Relaxed point defects in MoPt2 (Immm)

Each is one defect in a periodic cell, named by the atoms that it adds and removes. Nearby atoms may have rearranged, and its site needn't be the most stable one. Unless it was free, the lattice is the bulk crystal's, which may come from another functional.

One Mo vacancy (Mo15Pt32, net moment 0.6 μB), relaxed in r2SCAN:
47
Lattice="-5.5213 7.9041 0 -5.5213 -7.9041 0 5.5213 0 8.3082" pbc="T T T"
Mo -5.521 -3.998 0
Mo -2.761 -3.952 0
Mo -8.319 0 0
Mo -5.521 0 0
Mo -2.724 0 0
Mo -5.521 3.998 0
Mo -2.761 3.952 0
Pt -4.147 -5.938 1.355
Pt -6.904 -1.98 1.357
Pt -4.138 -1.98 1.357
Pt -1.375 -1.966 1.355
Pt -6.904 1.98 1.357
Pt -4.138 1.98 1.357
Pt -1.375 1.966 1.355
Pt -4.147 5.938 1.355
Pt -5.521 -3.965 2.792
Pt -2.761 -3.952 2.796
Pt -8.298 0 2.79
Pt -5.521 0 2.779
Pt -2.744 0 2.79
Pt 0 0 2.824
Pt -5.521 3.965 2.792
Pt -2.761 3.952 2.796
Mo -1.334 -1.977 4.145
Mo 1.334 -1.977 4.145
Mo -1.334 1.977 4.145
Mo 1.334 1.977 4.145
Mo -6.856 -1.977 4.163
Mo -4.187 -1.977 4.163
Mo -6.856 1.977 4.163
Mo -4.187 1.977 4.163
Pt -2.761 -3.952 5.512
Pt 0 -3.965 5.516
Pt -5.521 0 5.484
Pt -2.777 0 5.519
Pt 0 0 5.529
Pt 2.777 0 5.519
Pt -2.761 3.952 5.512
Pt 0 3.965 5.516
Pt -1.375 -5.938 6.953
Pt -4.147 -1.966 6.953
Pt -1.383 -1.98 6.951
Pt 1.383 -1.98 6.951
Pt -4.147 1.966 6.953
Pt -1.383 1.98 6.951
Pt 1.383 1.98 6.951
Pt -1.375 5.938 6.953
